Relaxed point defects in HfRhSi (Pnma)

Each is one defect in a periodic cell, named by the atoms that it adds and removes. Nearby atoms may have rearranged, and its site needn't be the most stable one. Unless it was free, the lattice is the bulk crystal's, which may come from another functional.

Ge in place of one Si atom (GeHf16Rh16Si15), relaxed in r2SCAN:
48
Lattice="-6.4908 0 7.4075 -6.4908 0 -7.4075 6.4908 -7.7982 0" pbc="T T T"
Si -1.772 -4.863 -6.533
Hf 0.139 -6.821 -6.045
Hf -3.112 -2.914 -5.073
Si -5.016 -0.979 -4.571
Rh -0.967 -4.867 -4.193
Rh -7.458 -0.976 -4.193
Rh 0.953 -6.82 -3.28
Rh -5.516 -2.925 -3.211
Si -1.455 -6.821 -2.83
Si -7.957 -2.926 -2.846
Si -1.467 -2.917 -2.845
Hf -3.37 -4.869 -2.333
Hf -9.859 -0.975 -2.332
Hf -3.367 -0.973 -2.334
Hf -6.616 -4.866 -1.369
Hf -0.142 -4.841 -1.372
Hf -6.632 -1.002 -1.372
Si -4.699 -6.821 -0.87
Ge 1.737 -6.82 -0.878
Si -4.706 -2.92 -0.862
Rh -2.271 -6.82 -0.49
Rh 4.257 -6.82 -0.471
Rh -8.76 -2.919 -0.491
Rh -2.27 -2.924 -0.491
Rh -4.211 -4.876 0.486
Rh 2.297 -4.841 0.524
Rh -10.702 -0.967 0.486
Rh -4.195 -1.002 0.524
Si -1.771 -4.874 0.869
Si -8.261 -0.969 0.868
Si -1.772 -0.98 0.873
Hf 0.128 -6.821 1.39
Hf -6.353 -2.916 1.372
Hf 0.137 -2.925 1.372
Hf -3.109 -6.821 2.341
Hf 3.388 -6.822 2.341
Hf -3.113 -2.928 2.335
Si -5.016 -4.864 2.836
Si 1.473 -4.873 2.846
Si -5.017 -0.97 2.847
Rh -0.959 -4.875 3.218
Rh -7.451 -0.968 3.218
Rh 0.975 -6.82 4.2
Rh -5.517 -2.919 4.196
Si -1.466 -6.82 4.575
Hf -3.367 -4.869 5.073
Hf -6.615 -0.976 6.038
Si -4.706 -2.923 6.546
